Relaxed crystal structures

SnMoN2 (P-6m2), relaxed in r2SCAN+rVV10:
{"group": "P-6m2", "cell": {"a": 2.94, "c": 6.402}, "sites": [["Sn", "1a", 0, 0, 0], ["Mo", "1d", "1/3", "2/3", 0.5], ["N", "2i", "2/3", "1/3", 0.3055]]}

SnMoN2 (P63/mmc), relaxed in r2SCAN+rVV10:
{"group": "P6_3/mmc", "cell": {"a": 2.96, "c": 13.358}, "sites": [["Sn", "2a", 0, 0, 0], ["Mo", "2c", "1/3", "2/3", 0.25], ["N", "4e", 0, 0, 0.1601]]}

SnMoN2 (P21/m), relaxed in r2SCAN+rVV10:
{"group": "P2_1/m", "cell": {"a": 5.252, "b": 3.027, "c": 6.782, "beta": 103.18}, "sites": [["Sn", "2e", 0.7426, 0.25, -0.0245], ["Mo", "2e", 0.219, 0.25, 0.5083], ["N", "2e", 0.6343, 0.25, 0.6546], ["N", "2e", 0.8464, 0.25, 0.3109]]}

SnMoN2 (P-3m1), relaxed in r2SCAN+rVV10:
{"group": "P-3m1", "cell": {"a": 2.978, "c": 137.441}, "sites": [["Mo", "2d", "1/3", "2/3", 0.0139], ["Mo", "2d", "2/3", "1/3", 0.0417], ["Mo", "2d", "1/3", "2/3", 0.0695], ["Mo", "2d", "2/3", "1/3", 0.0972], ["Mo", "2d", "1/3", "2/3", 0.125], ["Mo", "2d", "2/3", "1/3", 0.1528], ["Mo", "2d", "1/3", "2/3", 0.1806], ["Mo", "2d", "2/3", "1/3", 0.2084], ["Mo", "2d", "1/3", "2/3", 0.2362], ["Mo", "2d", "2/3", "1/3", 0.264], ["N", "2c", 0, 0, 0.005], ["N", "2c", 0, 0, 0.0328], ["N", "2c", 0, 0, 0.0606], ["N", "2c", 0, 0, 0.0884], ["N", "2c", 0, 0, 0.1162], ["N", "2c", 0, 0, 0.1439], ["N", "2c", 0, 0, 0.1717], ["N", "2c", 0, 0, 0.1995], ["N", "2c", 0, 0, 0.2273], ["N", "2c", 0, 0, 0.2551], ["N", "2c", 0, 0, 0.0228], ["N", "2c", 0, 0, 0.0505], ["N", "2c", 0, 0, 0.0783], ["N", "2c", 0, 0, 0.1061], ["N", "2c", 0, 0, 0.1339], ["N", "2c", 0, 0, 0.1617], ["N", "2c", 0, 0, 0.1895], ["N", "2c", 0, 0, 0.2172], ["N", "2c", 0, 0, 0.245], ["N", "2c", 0, 0, 0.2727], ["Sn", "2c", 0, 0, 0.2881], ["Sn", "2c", 0, 0, 0.3107], ["Sn", "2c", 0, 0, 0.3332], ["Sn", "2c", 0, 0, 0.3554], ["Sn", "2c", 0, 0, 0.3775], ["Sn", "2c", 0, 0, 0.3998], ["Sn", "2c", 0, 0, 0.4222], ["Sn", "2c", 0, 0, 0.4444], ["Sn", "2c", 0, 0, 0.4666], ["Sn", "2c", 0, 0, 0.4889]]}

SnMoN2 (P2/m), relaxed in r2SCAN+rVV10:
{"group": "P2/m", "cell": {"a": 5.067, "b": 2.943, "c": 73.7, "beta": 92.01}, "sites": [["Mo", "2m", 0.347, 0, 0.0261], ["Mo", "2n", 0.847, 0.5, 0.0261], ["Mo", "2m", 0.7063, 0, 0.0782], ["Mo", "2n", 0.2063, 0.5, 0.0782], ["Mo", "2m", 0.4002, 0, 0.1303], ["Mo", "2n", 0.9002, 0.5, 0.1303], ["Mo", "2m", 0.7595, 0, 0.1825], ["Mo", "2n", 0.2595, 0.5, 0.1825], ["Mo", "2m", 0.4532, 0, 0.2348], ["Mo", "2n", 0.9536, 0.5, 0.2348], ["N", "2m", 0.0049, 0, 0.0094], ["N", "2n", 0.5049, 0.5, 0.0094], ["N", "2m", 0.022, 0, 0.0428], ["N", "2n", 0.522, 0.5, 0.0428], ["N", "2m", 0.0313, 0, 0.0615], ["N", "2n", 0.5313, 0.5, 0.0615], ["N", "2m", 0.0483, 0, 0.0949], ["N", "2n", 0.5483, 0.5, 0.0949], ["N", "2m", 0.0581, 0, 0.1136], ["N", "2n", 0.5581, 0.5, 0.1136], ["N", "2m", 0.0752, 0, 0.1471], ["N", "2n", 0.5752, 0.5, 0.1471], ["N", "2m", 0.0845, 0, 0.1658], ["N", "2n", 0.5845, 0.5, 0.1658], ["N", "2m", 0.1015, 0, 0.1992], ["N", "2n", 0.6016, 0.5, 0.1992], ["N", "2m", 0.1113, 0, 0.2179], ["N", "2n", 0.6113, 0.5, 0.2179], ["N", "2m", 0.1283, 0, 0.251], ["N", "2n", 0.628, 0.5, 0.251], ["Sn", "2m", 0.1432, 0, 0.2801], ["Sn", "2n", 0.643, 0.5, 0.2798], ["Sn", "2m", 0.1576, 0, 0.321], ["Sn", "2m", 0.6679, 0, 0.342], ["Sn", "2m", 0.1815, 0, 0.3676], ["Sn", "2m", 0.6936, 0, 0.3913], ["Sn", "2m", 0.2061, 0, 0.4153], ["Sn", "2m", 0.7189, 0, 0.4401], ["Sn", "2m", 0.2312, 0, 0.464], ["Sn", "2m", 0.7436, 0, 0.4878]]}

SnMoN2 (P-6m2), relaxed in r2SCAN+rVV10:
{"group": "P-6m2", "cell": {"a": 2.961, "c": 6.68}, "sites": [["Sn", "1a", 0, 0, 0], ["Mo", "1d", "1/3", "2/3", 0.5], ["N", "2g", 0, 0, 0.3202]]}

SnMoN2 (Pmn21), relaxed in r2SCAN+rVV10:
{"group": "Pmn2_1", "cell": {"a": 2.959, "b": 7.495, "c": 4.964}, "sites": [["Sn", "2a", 0, 0.8723, 0.6667], ["Mo", "2a", 0, 0.5131, 0.2932], ["N", "2a", 0, 0.657, -0.0519], ["N", "2a", 0, 0.3242, -0.0211]]}

SnMoN2 (Pca21), relaxed in r2SCAN+rVV10:
{"group": "Pca2_1", "cell": {"a": 5.764, "b": 7.707, "c": 5.009}, "sites": [["Sn", "4a", -0.0632, 0.8625, 0.6667], ["Mo", "4a", 0.124, 0.5092, 0.1862], ["N", "4a", 0.1241, 0.6621, -0.1513], ["N", "4a", 0.1292, 0.3326, -0.1428]]}

SnMoN2 (Pmn21), relaxed in r2SCAN+rVV10:
{"group": "Pmn2_1", "cell": {"a": 2.957, "b": 7.634, "c": 4.956}, "sites": [["Sn", "2a", 0, 0.8642, 0.31], ["Mo", "2a", 0, 0.4857, 0.3321], ["N", "2a", 0, 0.6651, 0.0073], ["N", "2a", 0, 0.3358, -0.0109]]}

SnMoN2 (Pbca), relaxed in r2SCAN+rVV10:
{"group": "Pbca", "cell": {"a": 5.765, "b": 5.01, "c": 15.534}, "sites": [["Sn", "8c", -0.0669, 0.2405, 0.4296], ["Mo", "8c", 0.1239, 0.7563, 0.2548], ["N", "8c", 0.1238, 0.419, 0.3305], ["N", "8c", 0.1297, 0.4272, 0.1669]]}

SnMoN2 (Ima2), relaxed in r2SCAN+rVV10:
{"group": "Ima2", "cell": {"a": 5.75, "b": 15.564, "c": 4.995}, "sites": [["Sn", "4b", 0.25, 0.1782, 0], ["Sn", "4b", 0.25, 0.6777, 0.0983], ["Mo", "4a", 0, 0, 0.1371], ["Mo", "4b", 0.25, 0.0051, 0.631], ["N", "4b", 0.25, 0.0818, 0.2962], ["N", "4b", 0.25, 0.5782, 0.8063], ["N", "8c", 0.0003, 0.5843, 0.3006]]}
